Relaxed structures: Nb(110) on Al2O3(11−20) (corundum structure)

The metal film is strained to fit the substrate, and the learned potential PET-MAD placed it. DFT then relaxed the substrate's upper half and the film's two nearest planes, with the rest of the film rigid.

The substrate's slab alone (32 Al and 48 O atoms), relaxed in r2SCAN+rVV10:
80
Lattice="-6.4652 5.094 0 -7.5065 -5.094 0 0 0 29.0395" pbc="T T F"
O -8.734 -0.003 5.5
O -1.748 -0.003 5.5
O -6.476 -1.809 5.753
O -10.989 1.808 5.752
O -4.003 1.808 5.752
O -5.955 3.285 5.753
Al -8.089 -1.332 6.388
Al -9.378 1.327 6.387
Al -2.392 1.327 6.387
Al -7.568 3.762 6.388
Al -6.262 -3.488 6.475
Al -11.724 -1.608 6.476
Al -4.738 -1.608 6.476
Al -5.741 1.606 6.475
O -8.024 -3.317 7.043
O -9.964 -1.778 7.046
O -2.978 -1.778 7.046
O -7.503 1.777 7.043
O -12.226 0 7.277
O -5.24 0 7.277
O -5.5 -2.547 7.971
O -4.98 2.546 7.971
O -7.736 -0.761 8.097
O -9.729 0.761 8.097
O -2.744 0.761 8.097
O -7.215 4.333 8.097
Al -8.445 -4.03 8.76
Al -9.541 -1.064 8.76
Al -2.555 -1.064 8.76
Al -6.073 -1.021 8.82
Al -11.392 1.021 8.821
Al -4.406 1.021 8.821
Al -7.925 1.064 8.76
Al -5.553 4.073 8.82
O -6.75 -4.314 9.521
O -11.235 -0.78 9.521
O -4.249 -0.781 9.521
O -6.23 0.78 9.521
O -8.993 -2.547 9.713
O -8.472 2.547 9.713
O -8.732 0 10.282
O -1.747 0 10.282
O -6.49 -1.76 10.479
O -10.975 1.76 10.479
O -3.99 1.76 10.479
O -5.969 3.334 10.479
Al -6.334 -3.57 11.158
Al -11.652 -1.524 11.157
Al -8.186 -1.483 11.224
Al -4.666 -1.524 11.157
Al -9.279 1.482 11.224
Al -5.813 1.524 11.158
Al -2.293 1.482 11.224
Al -7.666 3.611 11.224
O -7.997 -3.309 11.88
O -9.989 -1.786 11.88
O -3.003 -1.786 11.88
O -7.476 1.785 11.88
O -12.226 0 12.009
O -5.24 0 12.009
O -5.5 -2.548 12.713
O -4.979 2.546 12.713
O -7.764 -0.77 12.94
O -9.702 0.769 12.938
O -2.716 0.769 12.938
O -7.243 4.324 12.94
Al -6.001 -0.942 13.507
Al -11.463 0.94 13.507
Al -4.478 0.94 13.507
Al -5.481 4.152 13.507
Al -8.348 -3.88 13.594
Al -9.637 -1.217 13.595
Al -2.651 -1.217 13.595
Al -7.828 1.214 13.594
O -6.737 -4.359 14.23
O -11.248 -0.736 14.23
O -4.262 -0.736 14.23
O -6.217 0.734 14.23
O -8.993 -2.549 14.48
O -8.472 2.545 14.48

The strained film alone (40 Nb atoms), relaxed in r2SCAN+rVV10:
40
Lattice="-6.4652 5.094 0 -7.5065 -5.094 0 0 0 29.0395" pbc="T T F"
Nb -7.942 -4.447 16.425
Nb -9.778 -1.9 16.425
Nb -6.983 -1.9 16.425
Nb -4.189 -1.9 16.425
Nb -11.613 0.647 16.425
Nb -8.819 0.647 16.425
Nb -6.024 0.647 16.425
Nb -3.23 0.647 16.425
Nb -7.86 3.194 16.425
Nb -5.066 3.194 16.425
Nb -8.862 -3.174 18.816
Nb -6.068 -3.174 18.816
Nb -10.697 -0.627 18.816
Nb -7.903 -0.627 18.816
Nb -5.109 -0.627 18.816
Nb -2.314 -0.627 18.816
Nb -9.738 1.92 18.816
Nb -6.944 1.92 18.816
Nb -4.15 1.92 18.816
Nb -5.985 4.467 18.816
Nb -7.946 -4.447 21.244
Nb -9.781 -1.9 21.244
Nb -6.987 -1.9 21.244
Nb -4.193 -1.9 21.244
Nb -11.617 0.647 21.244
Nb -8.823 0.647 21.244
Nb -6.028 0.647 21.244
Nb -3.234 0.647 21.244
Nb -7.864 3.194 21.244
Nb -5.069 3.194 21.244
Nb -8.864 -3.173 23.575
Nb -6.07 -3.173 23.575
Nb -10.699 -0.626 23.575
Nb -7.905 -0.626 23.575
Nb -5.111 -0.626 23.575
Nb -2.316 -0.626 23.575
Nb -9.74 1.92 23.575
Nb -6.946 1.921 23.575
Nb -4.152 1.921 23.575
Nb -5.987 4.468 23.575
